Relaxed structures: InAs0.625P0.375/AlP0.25Sb0.75 on InP(001)

Each layer is strained to the substrate's lattice, and an alloy is one quasirandom cell.

A superlattice of the two layers (Al24As17In24P13Sb18), relaxed in r2SCAN:
96
Lattice="8.3226 0 0 0 8.3226 0 0 0 36.6508" pbc="T T T"
In 0.049 4.068 0.588
In 0.006 0.075 0.676
In 4.115 4.176 0.716
In 4.168 8.311 0.809
As 6.276 4.161 2.185
As 6.284 0.003 2.306
As 2.046 4.156 2.275
As 2.05 8.321 2.313
In 6.246 2.12 3.825
In 6.244 6.204 3.835
In 2.078 2.091 3.859
In 2.084 6.225 3.868
P 4.172 6.209 5.338
As 4.172 2.108 5.403
As 8.315 2.113 5.417
As 8.317 6.211 5.424
In 8.319 0.003 6.938
In 4.163 4.223 6.949
In 4.166 8.257 6.853
In 0.001 4.161 7.034
P 2.106 4.18 8.467
P 6.218 4.18 8.465
As 2.107 8.306 8.467
As 6.216 8.305 8.466
In 2.13 2.128 9.968
In 6.192 2.125 9.959
In 2.083 6.196 10.017
In 6.238 6.198 10.008
P 4.167 2.107 11.49
As 8.316 2.103 11.495
P 4.167 6.218 11.483
P 8.315 6.215 11.48
In 4.163 8.321 12.919
In 4.183 4.166 12.99
In 8.296 4.215 13.049
In 8.318 8.265 12.981
As 2.103 8.292 14.511
As 6.216 8.294 14.529
As 2.101 4.191 14.551
As 6.216 4.191 14.64
In 2.082 2.069 16.045
In 6.232 2.033 16.119
In 2.15 6.253 16.138
In 6.165 6.298 16.21
As 0.031 2.042 17.664
As 4.12 2.045 17.685
As 0.03 6.288 17.669
P 4.121 6.282 17.769
Al 0.012 4.17 18.92
Al 4.141 4.181 18.955
Al 0.137 8.321 19.068
Al 4.011 8.313 19.093
P 2.051 0.025 20.52
Sb 6.255 0.015 20.517
Sb 6.261 4.138 20.509
Sb 2.055 4.155 20.537
Al 2.062 6.405 21.927
Al 1.95 1.942 22
Al 6.399 2.072 22.131
Al 6.244 6.239 22.064
P 0.043 2.05 23.494
Sb 4.142 2.06 23.492
Sb 0.032 6.255 23.601
Sb 4.117 6.264 23.587
Al 0.005 0.187 24.996
Al 0.028 3.959 24.969
Al 4.164 0.048 25.143
Al 4.14 4.114 25.11
Sb 2.045 0.095 26.655
Sb 6.284 0.096 26.654
Sb 2.044 4.057 26.658
Sb 6.279 4.067 26.65
Al 2.055 6.239 28.083
Al 6.268 6.259 28.115
Al 2.078 2.074 28.386
Al 6.242 2.057 28.407
P 0.022 2.049 29.675
P 4.135 2.049 29.677
Sb 0.021 6.269 29.701
Sb 4.141 6.267 29.688
Al 0.01 3.996 31.033
Al 4.152 3.977 31.064
Al 0.129 0.165 31.153
Al 4.017 0.185 31.181
P 2.05 0.128 32.596
Sb 6.254 0.096 32.617
Sb 2.062 4.104 32.644
Sb 6.263 4.054 32.633
Al 2.077 6.442 33.917
Al 6.228 6.245 34.067
Al 1.939 1.949 34.188
Al 6.421 2.062 34.348
Sb 0.037 6.275 35.563
Sb 4.109 6.287 35.583
P 0.06 2.033 35.675
Sb 4.14 2.041 35.654
